Relaxed structures: Ag2CdSiS4

Shear strain was applied to Ag2CdSiS4 between [010] and [100]. The strain is the decrease of the right angle between them, in hundredths of a radian. Only the atoms relaxed in the strained cells.

Ag2CdSiS4 (Pmn21), relaxed in PBE0-1/3 (our DFT code):
{"group": "Pmn2_1", "cell": {"a": 7.67, "b": 7.078, "c": 6.599}, "sites": [["Ag", "4b", 0.2422, 0.8299, 0.0031], ["Cd", "2a", 0, 0.6371, 0.5178], ["S", "2a", 0, 0.3222, 0.6953], ["S", "2a", 0, 0.6058, 0.1317], ["S", "4b", 0.2253, 0.1766, 0.1191], ["Si", "2a", 0, 0.3261, 0.0169]]}

Ag2CdSiS4 (Pmn21), relaxed in PBEsol+D3(BJ) (SIESTA):
{"group": "Pmn2_1", "cell": {"a": 7.431, "b": 6.898, "c": 6.471}, "sites": [["Ag", "4b", 0.2287, 0.8062, 0.9894], ["Cd", "2a", 0, 0.6396, 0.5384], ["S", "2a", 0, 0.31, 0.688], ["S", "2a", 0, 0.5957, 0.1484], ["S", "4b", 0.2312, 0.1511, 0.1174], ["Si", "2a", 0, 0.3125, 0.0179]]}

Ag2CdSiS4 (Pmn21), +1.2% shear strain between [010] and [100], relaxed in HSE06 (our DFT code):
{"group": "P2_1", "cell": {"a": 7.078, "b": 6.613, "c": 7.696, "beta": 90.69}, "sites": [["Ag", "2a", 0.1694, 0.4967, 0.0066], ["Ag", "2a", 0.1716, 0.4978, 0.4914], ["Cd", "2a", 0.3628, 0.9821, 0.2494], ["S", "2a", 0.1754, 0.881, 0.5222], ["S", "2a", 0.1764, 0.8795, 0.9725], ["S", "2a", 0.3212, 0.305, 0.7507], ["S", "2a", 0.3932, 0.3687, 0.2506], ["Si", "2a", 0.3259, 0.983, 0.7488]]}

Ag2CdSiS4 (Pmn21), +1.2% shear strain between [010] and [100], relaxed in PBEsol (our DFT code):
{"group": "P2_1", "cell": {"a": 6.906, "b": 6.538, "c": 7.618, "beta": 90.69}, "sites": [["Ag", "2a", 0.174, 0.4996, 0.007], ["Ag", "2a", 0.1768, 0.5007, 0.4912], ["Cd", "2a", 0.3609, 0.9811, 0.25], ["S", "2a", 0.1684, 0.8773, 0.5202], ["S", "2a", 0.1697, 0.8759, 0.9751], ["S", "2a", 0.3155, 0.309, 0.7509], ["S", "2a", 0.3867, 0.3681, 0.2506], ["Si", "2a", 0.3238, 0.9822, 0.749]]}

Ag2CdSiS4 (Pmn21), +1.2% shear strain between [010] and [100], relaxed in r2SCAN (our DFT code):
{"group": "P2_1", "cell": {"a": 7.045, "b": 6.606, "c": 7.649, "beta": 90.69}, "sites": [["Ag", "2a", 0.1716, 0.4987, 0.0091], ["Ag", "2a", 0.1744, 0.5002, 0.4885], ["Cd", "2a", 0.3632, 0.9809, 0.2496], ["S", "2a", 0.1714, 0.8803, 0.521], ["S", "2a", 0.1727, 0.8786, 0.9736], ["S", "2a", 0.3185, 0.3051, 0.7507], ["S", "2a", 0.3945, 0.3674, 0.2505], ["Si", "2a", 0.3234, 0.9828, 0.7487]]}

Ag2CdSiS4 (Pmn21), +1.2% shear strain between [010] and [100], relaxed in PBEsol+D3(BJ) (SIESTA):
{"group": "P2_1", "cell": {"a": 6.899, "b": 6.471, "c": 7.431, "beta": 90.69}, "sites": [["Ag", "2a", 0.1918, 0.5092, 0.0225], ["Ag", "2a", 0.1957, 0.512, 0.48], ["Cd", "2a", 0.3604, 0.9616, 0.2504], ["S", "2a", 0.1498, 0.8842, 0.5161], ["S", "2a", 0.1523, 0.8811, 0.9786], ["S", "2a", 0.31, 0.312, 0.7525], ["S", "2a", 0.4043, 0.3516, 0.2526], ["Si", "2a", 0.3125, 0.9821, 0.7488]]}

Ag2CdSiS4 (Pmn21), +2.4% shear strain between [010] and [100], relaxed in HSE06 (our DFT code):
{"group": "P2_1", "cell": {"a": 7.078, "b": 6.613, "c": 7.696, "beta": 91.38}, "sites": [["Ag", "2a", 0.1683, 0.4962, 0.0055], ["Ag", "2a", 0.1729, 0.4984, 0.4904], ["Cd", "2a", 0.3628, 0.9821, 0.2491], ["S", "2a", 0.1748, 0.8818, 0.5196], ["S", "2a", 0.1768, 0.8788, 0.97], ["S", "2a", 0.3212, 0.3049, 0.7514], ["S", "2a", 0.3932, 0.3686, 0.251], ["Si", "2a", 0.3259, 0.983, 0.7477]]}

Ag2CdSiS4 (Pmn21), +2.4% shear strain between [010] and [100], relaxed in PBEsol (our DFT code):
{"group": "P2_1", "cell": {"a": 6.906, "b": 6.538, "c": 7.619, "beta": 91.38}, "sites": [["Ag", "2a", 0.1727, 0.4991, 0.006], ["Ag", "2a", 0.1782, 0.5013, 0.4905], ["Cd", "2a", 0.3608, 0.9811, 0.25], ["S", "2a", 0.1675, 0.878, 0.5178], ["S", "2a", 0.1703, 0.8752, 0.9728], ["S", "2a", 0.3156, 0.3089, 0.7519], ["S", "2a", 0.3867, 0.3681, 0.2513], ["Si", "2a", 0.3237, 0.9822, 0.748]]}

Ag2CdSiS4 (Pmn21), +2.4% shear strain between [010] and [100], relaxed in r2SCAN (our DFT code):
{"group": "P2_1", "cell": {"a": 7.045, "b": 6.606, "c": 7.649, "beta": 91.38}, "sites": [["Ag", "2a", 0.1703, 0.498, 0.0077], ["Ag", "2a", 0.1757, 0.5009, 0.4874], ["Cd", "2a", 0.3631, 0.9808, 0.2491], ["S", "2a", 0.1706, 0.8812, 0.5182], ["S", "2a", 0.1732, 0.8777, 0.9709], ["S", "2a", 0.3186, 0.3051, 0.7513], ["S", "2a", 0.3946, 0.3673, 0.251], ["Si", "2a", 0.3233, 0.9828, 0.7474]]}

Ag2CdSiS4 (Pmn21), +2.4% shear strain between [010] and [100], relaxed in PBEsol+D3(BJ) (SIESTA):
{"group": "P2_1", "cell": {"a": 6.899, "b": 6.471, "c": 7.432, "beta": 91.38}, "sites": [["Ag", "2a", 0.19, 0.508, 0.0232], ["Ag", "2a", 0.1973, 0.5132, 0.4808], ["Cd", "2a", 0.3604, 0.9617, 0.2504], ["S", "2a", 0.1488, 0.8855, 0.5131], ["S", "2a", 0.1534, 0.8797, 0.9757], ["S", "2a", 0.3101, 0.312, 0.7546], ["S", "2a", 0.4043, 0.3517, 0.2549], ["Si", "2a", 0.3125, 0.9821, 0.7474]]}

Ag2CdSiS4 (Pmn21), +3.6% shear strain between [010] and [100], relaxed in HSE06 (our DFT code):
{"group": "P2_1", "cell": {"a": 7.079, "b": 6.613, "c": 7.697, "beta": 92.06}, "sites": [["Ag", "2a", 0.1672, 0.4958, 0.0042], ["Ag", "2a", 0.1742, 0.499, 0.4894], ["Cd", "2a", 0.3627, 0.982, 0.2489], ["S", "2a", 0.174, 0.8825, 0.5172], ["S", "2a", 0.1772, 0.8782, 0.9676], ["S", "2a", 0.3213, 0.3049, 0.7521], ["S", "2a", 0.3933, 0.3686, 0.2514], ["Si", "2a", 0.3258, 0.9829, 0.7467]]}

Ag2CdSiS4 (Pmn21), +3.6% shear strain between [010] and [100], relaxed in PBEsol (our DFT code):
{"group": "P2_1", "cell": {"a": 6.907, "b": 6.538, "c": 7.619, "beta": 92.06}, "sites": [["Ag", "2a", 0.1713, 0.4986, 0.0049], ["Ag", "2a", 0.1796, 0.5019, 0.4897], ["Cd", "2a", 0.3607, 0.9811, 0.25], ["S", "2a", 0.1667, 0.8787, 0.5155], ["S", "2a", 0.1709, 0.8745, 0.9704], ["S", "2a", 0.3158, 0.3088, 0.7529], ["S", "2a", 0.3867, 0.3681, 0.2519], ["Si", "2a", 0.3237, 0.9822, 0.7471]]}

Ag2CdSiS4 (Pmn21), +3.6% shear strain between [010] and [100], relaxed in r2SCAN (our DFT code):
{"group": "P2_1", "cell": {"a": 7.046, "b": 6.606, "c": 7.65, "beta": 92.06}, "sites": [["Ag", "2a", 0.1691, 0.4974, 0.0063], ["Ag", "2a", 0.1771, 0.5017, 0.4863], ["Cd", "2a", 0.363, 0.9808, 0.2486], ["S", "2a", 0.1698, 0.8821, 0.5155], ["S", "2a", 0.1736, 0.8769, 0.9681], ["S", "2a", 0.3187, 0.305, 0.7519], ["S", "2a", 0.3946, 0.3673, 0.2515], ["Si", "2a", 0.3233, 0.9827, 0.7462]]}

Ag2CdSiS4 (Pmn21), +3.6% shear strain between [010] and [100], relaxed in PBE0-1/3 (our DFT code):
{"group": "P2_1", "cell": {"a": 7.078, "b": 6.599, "c": 7.672, "beta": 92.06}, "sites": [["Ag", "2a", 0.1668, 0.4954, 0.0042], ["Ag", "2a", 0.1736, 0.4987, 0.489], ["Cd", "2a", 0.3627, 0.9821, 0.2488], ["S", "2a", 0.1746, 0.8831, 0.517], ["S", "2a", 0.1778, 0.8788, 0.9675], ["S", "2a", 0.3224, 0.3046, 0.752], ["S", "2a", 0.3943, 0.3682, 0.2513], ["Si", "2a", 0.326, 0.983, 0.7466]]}

Ag2CdSiS4 (Pmn21), +3.6% shear strain between [010] and [100], relaxed in PBEsol+D3(BJ) (SIESTA):
{"group": "P2_1", "cell": {"a": 6.9, "b": 6.471, "c": 7.432, "beta": 92.06}, "sites": [["Ag", "2a", 0.1884, 0.5069, 0.0238], ["Ag", "2a", 0.1991, 0.5145, 0.4814], ["Cd", "2a", 0.3603, 0.9617, 0.2502], ["S", "2a", 0.1476, 0.8869, 0.5101], ["S", "2a", 0.1543, 0.8782, 0.9728], ["S", "2a", 0.3103, 0.3119, 0.7566], ["S", "2a", 0.4045, 0.3517, 0.2571], ["Si", "2a", 0.3123, 0.9821, 0.7459]]}
